Relaxed point defects in MgGeP2 (I-42d)

Each is one defect in a periodic cell, named by the atoms that it adds and removes. Nearby atoms may have rearranged, and its site needn't be the most stable one. Unless it was free, the lattice is the bulk crystal's, which may come from another functional.

One interstitial Mg atom (Ge12Mg13P24, charge +2), relaxed in r2SCAN+rVV10:
49
Lattice="2.878 -8.6341 -5.2841 2.878 8.6341 -5.2841 8.6341 -2.878 5.2841" pbc="T T T"
Mg 5.754 -2.897 -7.974
P 7.158 -1.264 -6.672
P 4.294 -4.45 -6.616
P 4.315 1.271 -6.613
Ge 5.663 -5.756 -5.294
Mg 8.616 -2.746 -5.318
Ge 5.756 -0.003 -5.328
Mg 8.635 -5.758 -5.157
Mg 2.898 -2.889 -5.214
Ge 11.5 -0.021 -5.243
P 4.466 -7.203 -3.96
P 12.793 -4.302 -3.958
P 4.539 -1.447 -3.968
P 7.045 1.412 -4.01
P 4.472 4.33 -4.041
P 7.038 -4.348 -3.938
P 10.239 -1.455 -3.936
Ge 5.751 2.874 -2.811
Ge 5.752 -8.639 -2.665
Mg 2.854 -0.057 -2.705
Mg 8.648 0.014 -2.661
Mg 2.872 -5.749 -2.64
Ge 11.518 -2.883 -2.634
Ge 5.782 -2.838 -2.603
Mg 8.641 -5.753 -2.291
P 4.296 1.607 -1.378
P 7.201 4.152 -1.381
P 10.058 -9.904 -1.287
P 7.149 -7.425 -1.26
P 4.341 -4.141 -1.342
P 1.437 -1.604 -1.336
P 7.265 -1.618 -1.327
P 10.083 1.609 -1.347
P 10.141 -4.107 -1.221
Mg 5.754 -5.742 -0.002
Ge 2.888 -2.871 -0.049
Mg 5.762 -0.126 -0.024
Mg 0.008 -0.009 -0.008
Mg 11.496 -0.01 -0.037
Ge 8.717 2.883 -0.009
Ge 8.653 -2.868 0.05
P 9.895 -7.202 1.328
P 7.363 -4.318 1.321
P 4.131 -1.453 1.315
P 9.901 -1.396 1.344
P 7.357 1.465 1.347
Ge 8.642 -5.751 2.63
Mg 5.788 -2.829 2.605
Ge 8.622 -0.031 2.7

One interstitial Ge atom (Ge13Mg12P24, charge +4), relaxed in r2SCAN+rVV10:
49
Lattice="2.878 -8.6341 -5.2841 2.878 8.6341 -5.2841 8.6341 -2.878 5.2841" pbc="T T T"
Mg 5.758 -2.902 -7.991
Mg 5.732 2.895 -7.914
P 7.15 -1.247 -6.718
P 4.233 -4.399 -6.641
P 4.307 1.262 -6.604
Mg 8.612 -2.696 -5.369
Ge 5.768 -0.007 -5.351
Ge 5.545 -5.72 -5.306
Mg 2.901 8.596 -5.281
Mg 2.87 -2.867 -5.184
Ge 11.479 -0.01 -5.216
Ge 8.635 -5.757 -5.097
P 7.031 -4.345 -4.071
P 4.478 4.345 -4.07
P 4.441 -7.197 -3.959
P 4.594 -1.474 -3.971
P 7.069 1.391 -4.039
P 12.787 -4.295 -3.94
P 10.223 -1.469 -3.94
Ge 5.764 2.869 -2.911
Ge 5.748 -8.622 -2.689
Mg 2.884 -0.084 -2.711
Mg 8.67 0.026 -2.664
Ge 11.503 -2.876 -2.624
Ge 5.789 -2.786 -2.516
Mg 8.652 -5.75 -2.296
P 10.14 1.591 -1.363
P 7.17 -7.433 -1.299
P 4.366 -4.156 -1.341
P 1.46 -1.6 -1.343
P 7.313 -1.606 -1.311
P 4.337 1.746 -1.32
P 7.154 4.014 -1.308
P 10.025 -9.929 -1.223
P 10.116 -4.093 -1.213
Ge 2.909 -2.865 -0.069
Mg 5.734 -0.171 -0.059
Mg 5.789 -5.754 -0.015
Mg 11.502 -0.028 -0.03
Ge 8.822 2.849 -0.008
Ge 8.633 -2.878 0.108
P 7.358 1.443 1.212
P 9.888 -7.198 1.332
P 4.129 -1.46 1.323
P 7.327 -4.321 1.369
P 9.882 -1.367 1.38
Ge 8.662 -5.739 2.628
Mg 5.766 -2.803 2.641
Ge 8.599 -0.095 2.798

One interstitial Ge atom (Ge13Mg12P24, charge +2), loosely relaxed in r2SCAN+rVV10:
49
Lattice="2.878 -8.6341 -5.2841 2.878 8.6341 -5.2841 8.6341 -2.878 5.2841" pbc="T T T"
Mg 5.909 -2.688 -7.561
P 4.533 1.137 -6.755
P 4.279 -4.533 -6.584
P 7.42 -1.173 -6.437
Ge 5.779 -5.785 -5.274
Mg 2.896 8.603 -5.264
Ge 5.861 0.025 -5.229
Mg 8.699 -2.877 -5.119
P 4.499 -7.204 -3.975
P 12.821 -4.438 -3.979
P 4.52 -1.413 -4.003
P 4.373 4.327 -4.022
P 6.997 -4.315 -3.944
P 10.331 -1.433 -3.881
P 7.044 1.548 -3.949
Mg 2.949 -5.707 -2.71
Mg 8.657 -5.729 -2.654
Mg 2.912 0.036 -2.704
Mg 8.627 0.018 -2.678
Ge 5.688 2.897 -2.655
Ge 5.82 -8.581 -2.649
Ge 5.731 -2.859 -2.642
Ge 11.583 -2.945 -2.649
P 7.197 -1.58 -1.369
P 1.428 -1.546 -1.404
P 10.086 1.671 -1.387
P 7.107 4.245 -1.38
P 10.004 -9.988 -1.278
P 7.254 -7.332 -1.324
P 4.283 -4.108 -1.309
P 10.099 -4.126 -1.335
P 4.321 1.61 -1.324
Mg 11.647 -0.188 -0.414
Mg 5.78 -5.705 -0.055
Ge 2.815 -2.807 -0.056
Ge 8.653 -2.823 -0.069
Ge 8.52 2.934 -0.122
Ge 8.639 -8.624 0.012
Mg 11.509 -5.715 0.003
Mg 5.748 -0.021 -0.026
P 9.929 -7.184 1.303
P 7.387 -4.254 1.259
P 4.109 -1.431 1.291
P 9.949 -1.354 1.262
P 7.358 1.434 1.297
Ge 10.436 1.438 1.311
Ge 8.661 -5.699 2.549
Mg 5.725 -2.874 2.55
Ge 8.526 -0.096 2.692

One interstitial Ge atom (Ge13Mg12P24, charge +3, atomic moments summing to 0.5 μB), relaxed in r2SCAN+rVV10:
49
Lattice="2.878 -8.6341 -5.2841 2.878 8.6341 -5.2841 8.6341 -2.878 5.2841" pbc="T T T"
Mg 5.758 -2.913 -7.974
P 7.157 -1.268 -6.69
P 4.261 -4.425 -6.616
P 4.318 1.26 -6.63
Ge 5.759 -0.009 -5.351
Ge 5.591 -5.718 -5.27
Mg 8.621 -2.734 -5.344
Mg 2.888 8.611 -5.27
Mg 2.874 -2.869 -5.201
Ge 11.498 -0.013 -5.236
Ge 8.64 -5.745 -5.128
P 7.072 1.395 -4.051
P 4.469 4.331 -4.066
P 7.033 -4.337 -3.977
P 4.545 -1.433 -3.971
P 4.451 -7.199 -3.945
P 12.791 -4.312 -3.941
P 10.24 -1.467 -3.949
Ge 5.766 2.863 -2.896
Ge 5.749 -8.629 -2.664
Mg 2.864 -0.067 -2.688
Mg 8.658 0.007 -2.669
Mg 2.863 -5.731 -2.632
Ge 11.505 -2.89 -2.632
Ge 5.76 -2.787 -2.57
Mg 8.648 -5.762 -2.329
P 10.116 1.584 -1.359
P 4.317 1.714 -1.354
P 7.193 4.049 -1.36
P 10.054 -9.919 -1.254
P 7.162 -7.423 -1.277
P 4.348 -4.132 -1.339
P 1.441 -1.596 -1.327
P 7.269 -1.598 -1.314
P 10.11 -4.106 -1.231
Ge 2.893 -2.862 -0.053
Mg 5.777 -5.731 -0.02
Mg 5.74 -0.13 -0.029
Mg 11.508 -0.037 -0.047
Ge 8.787 2.835 0.009
Ge 8.638 -2.87 0.068
P 9.887 -7.195 1.334
P 7.346 -4.315 1.348
P 4.125 -1.452 1.327
P 7.356 1.447 1.311
P 9.912 -1.4 1.354
Ge 8.651 -5.74 2.635
Mg 5.782 -2.805 2.622
Ge 8.639 -0.082 2.744

One interstitial Ge atom (Ge13Mg12P24, charge +1, atomic moments summing to 0.5 μB), loosely relaxed in r2SCAN+rVV10:
49
Lattice="2.878 -8.6341 -5.2841 2.878 8.6341 -5.2841 8.6341 -2.878 5.2841" pbc="T T T"
Mg 5.851 -2.604 -7.612
P 4.516 1.191 -6.741
P 4.308 -4.52 -6.607
P 7.402 -1.16 -6.463
Ge 5.777 -5.776 -5.292
Mg 14.37 -2.895 -5.261
Mg 8.705 -2.86 -5.159
Ge 5.842 0.027 -5.24
P 4.502 -7.201 -3.987
P 7.004 -4.301 -3.973
P 4.507 -1.42 -4.011
P 4.462 4.331 -3.983
P 12.783 -4.34 -3.898
P 10.266 -1.338 -3.911
P 7.059 1.5 -3.925
Ge 5.827 -8.58 -2.665
Mg 2.927 -5.697 -2.735
Mg 8.67 -5.721 -2.698
Ge 5.733 -2.864 -2.655
Ge 11.523 -2.836 -2.67
Mg 2.871 0.016 -2.714
Mg 8.624 0.027 -2.593
Ge 5.73 2.878 -2.631
P 7.251 -7.301 -1.364
P 10.08 -4.115 -1.369
P 1.412 -1.551 -1.376
P 10.029 -9.955 -1.312
P 4.282 -4.119 -1.329
P 7.182 -1.616 -1.343
P 4.304 1.596 -1.347
P 10.135 1.635 -1.316
P 7.154 4.205 -1.33
Mg 11.599 -0.29 -0.277
Mg 5.744 -5.747 -0.058
Mg 11.511 -5.703 -0.058
Ge 2.835 -2.81 -0.056
Ge 8.634 -8.6 -0.03
Ge 8.589 -2.926 -0.038
Mg 5.752 -0.008 -0.034
Ge 8.6 2.933 -0.043
P 9.881 -1.461 1.222
P 9.927 -7.161 1.263
P 7.322 -4.344 1.293
P 4.136 -1.428 1.286
P 7.374 1.433 1.282
Ge 10.658 1.452 1.318
Ge 8.653 -5.737 2.579
Mg 5.727 -2.882 2.585
Ge 8.578 -0.08 2.634

P in place of one Mg atom (Ge12Mg11P25, charge +3), relaxed in r2SCAN+rVV10:
48
Lattice="2.878 -8.6341 -5.2841 2.878 8.6341 -5.2841 8.6341 -2.878 5.2841" pbc="T T T"
Mg 5.801 -2.876 -7.863
Ge 8.582 -0.134 -7.879
Mg 5.68 2.911 -7.926
P 4.285 -4.503 -6.623
P 4.355 1.294 -6.566
P 7.182 -1.323 -6.478
Ge 5.709 -5.795 -5.369
Mg 2.921 2.928 -5.301
Ge 5.742 0.008 -5.231
Ge 11.473 -0.026 -5.194
Ge 5.734 5.8 -5.177
Mg 8.559 -3.005 -5.149
P 4.298 -7.345 -4.041
P 12.972 -4.188 -4.049
P 4.442 -1.455 -3.972
P 7.037 1.465 -3.97
P 6.873 -4.471 -3.854
P 10.219 -1.479 -3.948
P 4.473 4.342 -3.914
Mg 8.655 -5.793 -2.655
Mg 8.617 0.013 -2.665
Mg 2.906 0.055 -2.675
Mg 8.62 5.682 -2.659
Ge 5.696 -2.86 -2.636
Ge 11.581 -2.785 -2.641
Ge 5.777 2.887 -2.641
P 7.224 -7.438 -1.372
P 10.125 -4.151 -1.428
P 7.191 -1.613 -1.363
P 10.106 1.615 -1.368
P 4.198 -4.062 -1.335
P 4.338 1.602 -1.321
P 7.183 4.151 -1.268
P 10.21 -10.065 -1.232
P 1.298 -1.424 -1.243
Mg 5.725 -5.748 -0.084
Ge 8.68 -2.865 -0.102
Ge 8.695 2.868 -0.077
Mg 11.489 -5.747 -0.041
Mg 5.821 0.041 -0.009
P 11.508 5.751 -0.003
P 7.347 -4.273 1.197
P 9.968 -1.459 1.227
P 9.892 -7.14 1.32
P 4.186 -1.4 1.339
P 7.459 1.464 1.356
Ge 8.534 -5.685 2.578
Ge 8.745 -0.072 2.587

P in place of one Mg atom (Ge12Mg11P25, charge +1), loosely relaxed in r2SCAN+rVV10:
48
Lattice="2.878 -8.6341 -5.2841 2.878 8.6341 -5.2841 8.6341 -2.878 5.2841" pbc="T T T"
Mg 5.833 -2.859 -7.97
Ge 8.542 -0.096 -7.984
Mg 5.645 2.858 -8.042
P 4.306 -4.473 -6.695
P 4.323 1.316 -6.56
P 7.169 -1.289 -6.548
Ge 5.671 -5.808 -5.4
Mg 8.611 -2.928 -5.256
Ge 5.732 0.003 -5.244
Mg 2.881 2.884 -5.198
Mg 8.622 2.891 -5.201
Ge 5.887 5.622 -5.238
P 4.249 -7.394 -4.14
P 13.003 -4.134 -4.085
P 6.926 -4.408 -4.018
P 4.442 -1.467 -3.957
P 10.2 -1.383 -4.001
P 7.035 1.404 -3.908
P 4.552 4.277 -3.91
Mg 8.618 -5.736 -2.705
Ge 5.736 -2.925 -2.67
Ge 11.576 -2.738 -2.717
Mg 2.854 -0.041 -2.599
Mg 8.623 -0.027 -2.578
Ge 5.78 2.834 -2.589
Mg 8.708 5.811 -2.514
P 7.036 -7.267 -1.45
P 4.332 -4.264 -1.389
P 10.122 -4.117 -1.45
P 7.169 -1.663 -1.317
P 4.317 1.559 -1.302
P 10.124 1.603 -1.31
P 7.222 4.139 -1.29
P 10.045 -9.804 -1.079
P 1.496 -1.644 -1.096
Mg 11.5 -5.738 -0.075
Ge 8.469 -8.456 -0.036
Ge 8.67 -2.895 -0.029
Mg 5.792 -0.001 0.028
Ge 8.726 2.906 -0.037
P 9.848 -7.092 1.29
P 7.428 1.491 1.331
P 7.385 -4.271 1.362
P 4.21 -1.477 1.366
P 9.896 -1.468 1.355
Ge 8.655 -5.69 2.703
Ge 8.595 -0.039 2.667
P 8.677 -2.94 5.054

P in place of one Mg atom (Ge12Mg11P25, charge +2, atomic moments summing to 0.5 μB), loosely relaxed in r2SCAN+rVV10:
48
Lattice="2.878 -8.6341 -5.2841 2.878 8.6341 -5.2841 8.6341 -2.878 5.2841" pbc="T T T"
Mg 5.665 2.884 -7.973
Mg 5.819 -2.872 -7.905
Ge 8.566 -0.108 -7.929
P 4.292 -4.49 -6.657
P 4.34 1.304 -6.556
P 7.18 -1.301 -6.514
Ge 5.686 -5.804 -5.382
Ge 11.417 0.081 -5.262
Mg 8.607 2.883 -5.283
Mg 8.594 -2.957 -5.206
Ge 5.739 0.002 -5.232
Mg 2.897 2.897 -5.237
Ge 5.807 5.708 -5.209
P 4.272 -7.372 -4.082
P 12.999 -4.162 -4.06
P 4.441 -1.46 -3.96
P 10.22 -1.426 -3.973
P 6.904 -4.431 -3.95
P 7.037 1.428 -3.931
P 4.51 4.309 -3.91
Mg 8.634 -5.759 -2.689
Ge 5.717 -2.896 -2.654
Ge 11.582 -2.762 -2.675
Mg 2.878 0.006 -2.635
Mg 8.623 -0.013 -2.612
Ge 5.779 2.86 -2.615
Mg 8.653 5.741 -2.605
P 7.128 -7.343 -1.41
P 4.269 -4.166 -1.357
P 10.123 -4.133 -1.441
P 7.177 -1.641 -1.335
P 4.325 1.583 -1.313
P 10.12 1.605 -1.333
P 7.203 4.146 -1.283
P 10.089 -9.908 -1.196
P 1.411 -1.556 -1.176
Mg 11.496 -5.738 -0.06
Ge 8.671 -2.887 -0.063
Ge 8.719 2.896 -0.06
Mg 5.804 0.022 0.008
P 9.878 -7.119 1.304
P 7.367 -4.283 1.283
P 9.921 -1.468 1.298
P 4.19 -1.434 1.346
P 7.446 1.487 1.333
Ge 8.598 -5.696 2.641
Ge 8.662 -0.048 2.62
P 8.659 -2.91 5.176

Mg in place of one P atom (Ge12Mg13P23, charge +1), relaxed in r2SCAN+rVV10:
48
Lattice="2.878 -8.6341 -5.2841 2.878 8.6341 -5.2841 8.6341 -2.878 5.2841" pbc="T T T"
Mg 5.867 -2.826 -7.931
Ge 8.385 0.102 -7.682
P 4.254 -4.313 -6.755
P 4.448 1.212 -6.636
P 7.241 -1.406 -6.379
Mg 2.971 2.865 -5.365
Ge 5.447 -5.666 -5.322
Ge 5.777 -0.08 -5.207
Ge 11.533 0.031 -5.211
Mg 8.695 2.869 -5.203
Ge 5.823 5.689 -5.239
Mg 8.674 -3.006 -5.119
P 6.904 -4.404 -3.97
P 4.505 4.291 -3.962
P 12.767 -4.366 -3.917
P 4.443 -1.47 -3.937
P 10.288 -1.449 -3.927
P 7.056 1.405 -3.927
Mg 2.919 0.105 -2.796
Mg 3.055 -5.872 -2.706
Mg 8.552 -5.786 -2.654
Ge 5.757 -2.9 -2.651
Ge 11.542 -2.877 -2.619
Mg 8.681 -0.003 -2.613
Ge 5.803 2.872 -2.643
P 10.016 -4.121 -1.363
P 10.092 -9.788 -1.34
P 7.207 -7.393 -1.255
P 4.377 -4.197 -1.311
P 1.582 -1.552 -1.282
P 7.163 -1.597 -1.335
P 10.142 1.65 -1.311
P 4.217 1.74 -1.312
P 7.231 4.176 -1.329
Mg 11.097 5.482 -0.359
Mg 5.717 0.026 -0.073
Mg 11.456 -5.709 -0.044
Ge 8.623 -2.835 -0.02
Ge 8.632 2.87 -0.012
Mg 2.591 0.391 0.284
P 7.294 1.462 1.247
P 9.901 -1.365 1.252
P 10.007 -7.213 1.385
P 7.403 -4.254 1.381
P 4.071 -1.358 1.374
Ge 8.692 -5.721 2.645
Mg 5.738 -2.776 2.634
Ge 8.627 0.095 2.558

Mg in place of one P atom (Ge12Mg13P23, charge +3), loosely relaxed in r2SCAN+rVV10:
48
Lattice="2.878 -8.6341 -5.2841 2.878 8.6341 -5.2841 8.6341 -2.878 5.2841" pbc="T T T"
Mg 5.749 -0.055 -10.457
Mg 5.817 -2.959 -8.125
Ge 8.521 -0.076 -7.956
Mg 5.146 3.376 -7.179
P 4.21 -4.44 -6.737
P 4.303 1.13 -6.677
P 7.167 -1.413 -6.637
Ge 5.87 -5.506 -5.71
Ge 5.748 -0.099 -5.354
Mg 8.721 -2.921 -5.344
Ge 11.556 0.02 -5.222
Mg 8.727 2.822 -5.09
P 4.532 4.179 -4.192
P 6.98 -4.393 -4.025
P 12.715 -4.414 -3.986
P 4.446 -1.461 -4.017
P 10.259 -1.462 -3.998
P 7.027 1.326 -4.032
Mg 5.307 -6.077 -2.899
Ge 5.807 2.82 -2.779
Mg 8.663 -5.87 -2.677
Ge 11.458 -2.961 -2.696
Ge 5.768 -2.816 -2.727
Mg 2.837 -0.032 -2.711
Mg 8.657 -0.038 -2.682
Mg 8.654 5.798 -2.525
P 4.288 1.6 -1.453
P 9.985 -4.183 -1.381
P 7.178 -1.601 -1.374
P 10.096 1.583 -1.371
P 7.18 4.073 -1.388
P 7.143 -7.428 -1.326
P 4.484 -4.171 -1.314
P 1.49 -1.583 -1.266
P 10.152 -9.88 -1.213
Ge 8.567 -2.911 -0.053
Mg 11.388 -0.167 -0.066
Mg 5.693 -0.02 -0.068
Ge 8.611 2.79 -0.078
Mg 11.454 -5.715 -0.046
Ge 2.94 -2.866 0.007
P 7.325 1.368 1.237
P 9.845 -1.518 1.285
P 9.909 -7.116 1.362
P 7.335 -4.244 1.383
P 4.172 -1.448 1.35
Ge 8.582 -0.067 2.544
Ge 8.613 -5.672 2.666

Mg in place of one P atom (Ge12Mg13P23, charge +5), relaxed in r2SCAN+rVV10:
48
Lattice="2.878 -8.6341 -5.2841 2.878 8.6341 -5.2841 8.6341 -2.878 5.2841" pbc="T T T"
Mg 5.806 -2.931 -7.977
Mg 5.551 3.094 -7.712
Ge 8.9 -0.4 -7.379
P 4.147 -4.45 -6.685
P 4.392 1.212 -6.619
P 7.147 -1.392 -6.471
Ge 5.856 -5.384 -5.638
Mg 2.917 2.846 -5.34
Ge 5.783 0.028 -5.2
Ge 11.588 0.045 -5.153
Mg 8.613 2.908 -5.17
Ge 5.774 5.709 -5.246
Mg 8.682 -2.964 -5.049
P 4.483 -1.48 -4.055
P 4.513 4.262 -3.981
P 6.909 -4.458 -3.892
P 10.316 -1.413 -3.912
P 7.091 1.388 -3.873
P 12.711 -4.423 -3.83
Mg 2.846 0.001 -2.951
Mg 8.651 -5.847 -2.656
Ge 5.709 -2.847 -2.681
Ge 5.888 2.932 -2.692
Ge 11.505 -2.884 -2.599
Mg 8.758 0.014 -2.557
Mg 8.621 5.822 -2.564
P 4.216 1.657 -1.467
P 9.962 -4.108 -1.388
P 7.173 -1.603 -1.42
P 10.086 -9.815 -1.279
P 4.371 -4.122 -1.282
P 1.547 -1.508 -1.271
P 10.158 1.693 -1.265
P 7.18 4.173 -1.252
P 7.199 -7.348 -1.181
Mg 5.843 0.064 -0.157
Mg 11.054 5.447 -0.238
Mg 11.435 -5.637 -0.099
Ge 8.546 -2.858 -0.061
Ge 8.618 2.852 0.02
Mg 2.726 0.324 0.069
P 9.86 -1.427 1.182
P 9.937 -7.037 1.345
P 4.134 -1.326 1.322
P 7.322 1.409 1.271
P 7.311 -4.219 1.36
Ge 8.598 -0.059 2.511
Ge 8.586 -5.643 2.636

Mg in place of one P atom (Ge12Mg13P23, charge -1), loosely relaxed in r2SCAN+rVV10:
48
Lattice="2.878 -8.6341 -5.2841 2.878 8.6341 -5.2841 8.6341 -2.878 5.2841" pbc="T T T"
Mg 5.834 -2.8 -8.015
Ge 8.362 0.165 -7.579
P 4.296 -4.292 -6.737
P 4.488 1.201 -6.702
P 7.185 -1.418 -6.387
Mg 14.083 -2.845 -5.336
Ge 5.548 -5.547 -5.21
Mg 8.73 -2.95 -5.18
Ge 5.717 -0.09 -5.2
Mg 8.651 2.87 -5.247
P 12.735 -4.377 -4.011
P 4.46 4.289 -4.026
P 7.04 -4.272 -3.9
P 4.408 -1.457 -3.865
P 10.327 -1.471 -3.938
P 7.02 1.395 -3.943
Mg 3.343 -6.228 -2.986
Mg 8.67 -0.028 -2.655
Mg 2.849 0.096 -2.678
Ge 5.739 2.871 -2.674
Mg 8.582 -5.782 -2.585
Ge 5.759 -2.877 -2.589
Ge 11.557 -2.935 -2.623
P 10.056 -9.853 -1.508
P 4.306 -4.211 -1.36
P 10.104 1.635 -1.378
P 7.205 4.174 -1.408
P 10.057 -4.131 -1.287
P 7.158 -1.563 -1.273
P 4.214 1.755 -1.25
P 7.248 -7.428 -1.184
P 1.39 -1.459 -1.227
Mg 11.602 -0.025 -0.192
Ge 8.603 2.867 -0.076
Ge 8.757 -8.662 0.041
Mg 11.461 -5.778 0.042
Ge 2.857 -2.877 -0.028
Ge 8.626 -2.838 0.009
Mg 5.671 0.031 0.02
Mg 2.431 0.511 0.417
P 9.942 -1.35 1.236
P 7.414 -4.322 1.315
P 7.304 1.469 1.262
P 10.108 -7.388 1.441
P 3.96 -1.324 1.389
Mg 5.732 -2.829 2.5
Ge 8.767 -5.769 2.617
Ge 8.661 0.097 2.559

Mg in place of one P atom (Ge12Mg13P23, charge -3), relaxed in r2SCAN+rVV10:
48
Lattice="2.878 -8.6341 -5.2841 2.878 8.6341 -5.2841 8.6341 -2.878 5.2841" pbc="T T T"
Ge 8.352 -0.181 -8.156
Mg 5.758 -2.811 -8.125
Mg 5.47 2.787 -7.91
P 4.245 -4.398 -6.909
P 7.145 -1.433 -6.54
P 4.2 1.144 -6.479
Ge 5.463 -5.89 -5.602
Ge 5.738 -0.108 -5.261
Mg 8.694 2.768 -5.265
Mg 8.664 -2.918 -5.211
Mg 3.447 -7.995 -4.723
P 6.888 -4.438 -4.143
P 12.859 -4.147 -4.14
P 4.389 -1.509 -3.954
P 10.305 -1.42 -3.965
P 7.062 1.35 -3.98
P 4.545 4.329 -4.046
Mg 5.331 -6.199 -3.011
Mg 8.496 -5.889 -2.721
Ge 5.682 -3.013 -2.716
Ge 11.493 -2.956 -2.683
Mg 2.782 0.002 -2.682
Ge 5.795 2.864 -2.73
Mg 8.684 -0.032 -2.623
Mg 8.762 5.75 -2.509
P 7.005 -7.533 -1.462
P 4.295 1.644 -1.482
P 9.974 -4.262 -1.417
P 7.129 -1.686 -1.413
P 4.287 -4.324 -1.335
P 10.084 1.682 -1.318
P 7.191 4.134 -1.325
P 10.351 -10.061 -1.168
P 1.385 -1.324 -1.019
Ge 8.772 -8.59 -0.062
Mg 11.474 -5.842 -0.063
Ge 8.579 -2.94 -0.078
Mg 5.628 -0.044 -0.103
Ge 2.957 -2.817 -0.039
Mg 11.496 0.041 0
Ge 8.637 2.904 0.028
P 9.85 -1.445 1.187
P 7.27 1.388 1.214
P 7.34 -4.328 1.31
P 4.245 -1.533 1.407
P 9.893 -7.055 1.464
Ge 8.527 -0.071 2.55
Ge 8.698 -5.561 2.78

Mg in place of one P atom (Ge12Mg13P23, charge +2, atomic moments summing to 0.5 μB), relaxed in r2SCAN+rVV10:
48
Lattice="2.878 -8.6341 -5.2841 2.878 8.6341 -5.2841 8.6341 -2.878 5.2841" pbc="T T T"
Mg 5.821 -2.93 -8.184
Ge 8.526 -0.126 -7.887
Mg 5.159 3.37 -7.156
P 4.247 -4.374 -6.863
P 7.154 -1.46 -6.596
P 4.302 1.124 -6.65
Ge 5.578 -5.732 -5.582
Mg 8.695 -2.987 -5.295
Ge 5.737 -0.125 -5.321
Mg 3.004 -8.534 -5.152
Ge 11.56 0.004 -5.199
Mg 8.728 2.789 -5.092
P 4.548 4.193 -4.198
P 6.937 -4.429 -4.072
P 12.774 -4.308 -4.06
P 4.426 -1.498 -4.005
P 10.235 -1.464 -3.983
P 7.013 1.319 -4.009
Mg 5.282 -6.136 -2.937
Ge 5.795 -2.865 -2.754
Mg 8.616 -5.839 -2.711
Ge 11.47 -2.955 -2.706
Mg 2.861 -0.022 -2.714
Ge 5.77 2.818 -2.749
Mg 8.65 -0.031 -2.65
Mg 8.689 5.812 -2.528
P 9.993 -4.187 -1.39
P 7.166 -1.619 -1.368
P 4.25 1.633 -1.439
P 10.114 1.6 -1.364
P 7.197 4.096 -1.417
P 7.168 -7.452 -1.32
P 4.502 -4.191 -1.316
P 10.171 -9.848 -1.223
P 1.511 -1.57 -1.245
Mg 11.482 -5.766 -0.098
Ge 8.582 -2.904 -0.054
Mg 5.666 0.007 -0.117
Ge 8.635 2.843 -0.083
Ge 2.974 -2.866 0.009
Mg 11.389 -0.157 -0.033
P 7.306 1.413 1.183
P 9.83 -1.503 1.309
P 9.935 -7.129 1.372
P 7.349 -4.26 1.372
P 4.189 -1.433 1.36
Ge 8.564 0.013 2.532
Ge 8.644 -5.663 2.675

Mg in place of one P atom (Ge12Mg13P23, charge +4, atomic moments summing to 0.4 μB), relaxed in r2SCAN+rVV10:
48
Lattice="2.878 -8.6341 -5.2841 2.878 8.6341 -5.2841 8.6341 -2.878 5.2841" pbc="T T T"
Mg 5.806 -2.939 -7.958
Mg 5.628 3.022 -7.818
Ge 8.838 -0.325 -7.5
P 4.194 -4.436 -6.688
P 4.39 1.23 -6.635
P 7.143 -1.364 -6.499
Ge 5.725 -5.546 -5.46
Mg 2.918 2.853 -5.338
Ge 5.773 5.686 -5.263
Ge 5.768 0.024 -5.214
Ge 11.569 0.047 -5.184
Mg 8.62 2.902 -5.194
Mg 8.69 -2.938 -5.126
P 4.474 -1.466 -4.033
P 4.507 4.266 -3.973
P 6.941 -4.385 -3.935
P 10.3 -1.408 -3.93
P 7.076 1.398 -3.892
P 12.718 -4.413 -3.837
Mg 2.868 0.025 -2.882
Mg 8.629 -5.798 -2.67
Ge 5.731 -2.844 -2.678
Ge 5.844 2.905 -2.668
Ge 11.502 -2.877 -2.609
Mg 8.731 0.016 -2.575
Mg 8.64 5.795 -2.575
P 9.981 -4.104 -1.374
P 7.178 -1.597 -1.392
P 4.226 1.664 -1.412
P 10.077 -9.819 -1.293
P 4.366 -4.14 -1.315
P 1.544 -1.516 -1.26
P 10.147 1.68 -1.274
P 7.192 4.158 -1.274
P 7.195 -7.343 -1.227
Mg 11.096 5.493 -0.2
Mg 11.453 -5.659 -0.098
Mg 5.821 0.059 -0.137
Ge 8.572 -2.847 -0.043
Ge 8.619 2.851 0.021
Mg 2.689 0.347 0.195
P 9.871 -1.414 1.221
P 9.937 -7.061 1.336
P 7.336 -4.24 1.349
P 4.167 -1.388 1.306
P 7.315 1.421 1.282
Ge 8.607 -0.023 2.546
Ge 8.608 -5.654 2.652

Mg in place of one P atom (Ge12Mg13P23, charge -2, atomic moments summing to 0.3 μB), relaxed in r2SCAN+rVV10:
48
Lattice="2.878 -8.6341 -5.2841 2.878 8.6341 -5.2841 8.6341 -2.878 5.2841" pbc="T T T"
Mg 5.769 -2.816 -8.121
Ge 8.257 -0.185 -8.131
Mg 5.459 2.885 -7.862
P 4.253 -4.388 -6.898
P 7.143 -1.457 -6.505
P 4.249 1.144 -6.534
Ge 5.457 -5.863 -5.576
Ge 5.741 -0.112 -5.254
Mg 8.699 -2.925 -5.208
Mg 8.707 2.751 -5.232
Mg 3.431 -8.14 -4.801
P 6.918 -4.424 -4.144
P 12.835 -4.169 -4.118
P 4.539 4.316 -4.05
P 4.391 -1.507 -3.954
P 10.307 -1.401 -3.969
P 7.035 1.358 -3.966
Mg 5.414 -6.175 -2.976
Mg 8.519 -5.888 -2.713
Ge 5.708 -2.995 -2.725
Ge 11.483 -2.94 -2.69
Mg 2.789 -0.01 -2.683
Ge 5.769 2.865 -2.711
Mg 8.66 -0.038 -2.625
Mg 8.732 5.792 -2.504
P 7.004 -7.548 -1.46
P 4.268 1.64 -1.457
P 9.97 -4.234 -1.421
P 7.121 -1.675 -1.392
P 4.343 -4.339 -1.344
P 10.094 1.647 -1.328
P 7.2 4.128 -1.339
P 10.345 -10.034 -1.142
P 1.397 -1.405 -1.088
Ge 8.759 -8.588 -0.062
Mg 11.482 -5.798 -0.093
Ge 8.579 -2.926 -0.066
Ge 2.953 -2.846 -0.055
Mg 5.621 -0.03 -0.09
Mg 11.507 0.004 -0.005
Ge 8.649 2.892 -0.001
P 9.856 -1.451 1.207
P 7.29 1.398 1.213
P 7.327 -4.304 1.33
P 9.891 -7.037 1.406
P 4.181 -1.491 1.402
Ge 8.547 -0.053 2.561
Ge 8.67 -5.593 2.749
